Relaxed structures from a DFT study of a vacancy of O next to interstitial H in ZnO (P63mc)

They can include metastable forms and reference structures, such as a clean host or a free molecule. Learned potentials proposed many of the starting structures, and made any amorphous part.

A periodic cell (HO69Zn70, charge +2, net moment 1 μB), relaxed in HSE06:
140
Lattice="0 11.2078 -5.2115 8.0885 -8.4059 -5.2115 -8.0885 -8.4059 -5.2115" pbc="T T T"
O 0.001 -9.338 -13.659
O 0.004 -3.734 -13.657
Zn 0.007 -7.467 -13.037
Zn -1.612 -4.672 -13.032
Zn 1.618 -4.668 -13.027
Zn -3.231 -1.861 -13.038
Zn 0.003 -1.871 -13.024
Zn 3.237 -1.869 -12.992
O 0.038 -13.078 -11.054
O -1.604 -10.282 -11.052
O 1.64 -10.306 -11.056
O 0.012 -7.481 -11.056
O 3.235 -7.474 -11.059
O 1.623 -4.667 -11.052
O -3.232 -1.855 -11.055
O 0.003 -1.862 -11.05
O -4.853 0.95 -11.059
O -1.619 0.949 -11.058
O -3.226 -7.48 -11.048
O -1.607 -4.673 -11.049
O 3.235 -1.868 -11.032
O 1.62 0.933 -11.047
O 4.849 0.933 -11.046
Zn -3.209 -3.718 -10.455
Zn -0.009 -14.949 -10.42
Zn -1.609 -12.148 -10.429
Zn 1.597 -12.128 -10.403
Zn 0.011 -9.344 -10.43
Zn -1.605 -6.545 -10.431
Zn 1.622 -6.536 -10.426
Zn 0.009 -3.731 -10.424
Zn 3.235 -3.738 -10.41
Zn -4.854 -0.919 -10.436
Zn -1.614 -0.919 -10.429
Zn 1.615 -0.93 -10.411
Zn 4.854 -0.93 -10.411
Zn -6.471 1.878 -10.434
Zn -3.236 1.879 -10.434
Zn 0.002 1.871 -10.424
Zn 3.235 1.871 -10.411
Zn 6.468 1.87 -10.425
O -1.606 -12.144 -8.451
O 1.634 -12.149 -8.458
O 0.011 -9.346 -8.452
O -4.852 -0.928 -8.454
O -6.469 1.879 -8.455
O -3.237 1.88 -8.456
O -4.853 4.69 -8.461
O -3.23 -9.342 -8.449
O 3.235 -9.339 -8.444
O -4.852 -6.546 -8.439
O -1.611 -6.542 -8.45
O 1.621 -6.538 -8.446
O 4.85 -6.538 -8.445
O -6.477 -3.731 -8.44
O -3.227 -3.732 -8.439
O 0.002 -3.736 -8.443
O 3.235 -3.738 -8.433
O 6.469 -3.736 -8.442
O -1.618 -0.93 -8.449
O 1.618 -0.934 -8.436
O 4.854 -0.936 -8.435
O -0.001 1.87 -8.446
O 3.236 1.871 -8.428
O 6.473 1.868 -8.445
O -1.621 4.673 -8.446
O 1.62 4.668 -8.431
O 4.852 4.668 -8.431
Zn -4.853 -4.67 -8.096
Zn -4.853 -10.273 -7.827
Zn -1.611 -10.276 -7.826
Zn 1.624 -10.273 -7.811
Zn 4.849 -10.272 -7.81
Zn -3.219 -7.482 -7.829
Zn 0.009 -7.478 -7.823
Zn 3.236 -7.471 -7.813
Zn -1.603 -4.68 -7.827
Zn 1.618 -4.674 -7.815
Zn 4.853 -4.674 -7.815
Zn -0.004 -1.867 -7.819
Zn 3.235 -1.868 -7.814
Zn 6.475 -1.867 -7.82
Zn -6.468 -1.849 -7.828
Zn -3.236 -1.848 -7.828
Zn -4.852 0.943 -7.828
Zn -1.624 0.94 -7.824
Zn 1.611 0.934 -7.819
Zn 4.859 0.933 -7.819
Zn -3.235 3.738 -7.814
Zn -0.006 3.735 -7.819
Zn 3.235 3.738 -7.797
Zn -1.619 6.536 -7.811
Zn 1.614 6.546 -7.826
O 0 -7.468 -5.841
O 3.234 -7.472 -5.832
O 6.47 -7.469 -5.84
O -6.455 -7.437 -5.845
O -3.252 -7.436 -5.846
O -1.656 -4.672 -5.844
O 1.609 -4.674 -5.834
O 4.861 -4.674 -5.834
O -3.257 -1.899 -5.844
O -0.014 -1.876 -5.84
O 3.235 -1.872 -5.835
O -1.629 0.926 -5.844
O 1.609 0.926 -5.837
O -3.242 3.739 -5.84
O -0.011 3.733 -5.837
O 3.236 3.736 -5.796
O -1.621 6.543 -5.837
O 1.615 6.55 -5.843
O 0.001 9.353 -5.845
H -4.854 -4.669 -5.713
Zn -4.854 -6.562 -5.195
Zn -1.61 -6.542 -5.207
Zn 1.619 -6.541 -5.201
Zn 4.851 -6.541 -5.202
Zn -3.212 -3.72 -5.191
Zn -0.01 -3.74 -5.217
Zn 3.234 -3.741 -5.216
Zn -4.853 -0.921 -5.207
Zn -1.628 -0.937 -5.217
Zn 1.608 -0.946 -5.217
Zn 4.861 -0.947 -5.218
Zn 3.235 1.837 -5.242
Zn -3.24 1.87 -5.214
Zn -0.013 1.861 -5.219
Zn -1.627 4.674 -5.212
Zn 1.591 4.688 -5.244
Zn -0.005 7.486 -5.218
O -3.252 -3.743 -3.245
O -0.011 -3.738 -3.24
O 3.236 -3.737 -3.237
O -1.628 -0.94 -3.239
O 1.614 -0.937 -3.237
O -0.005 1.865 -3.237
Zn -0.006 -1.869 -2.613
Zn -1.625 0.927 -2.61
Zn 1.602 0.923 -2.617
Zn -0.014 3.725 -2.615
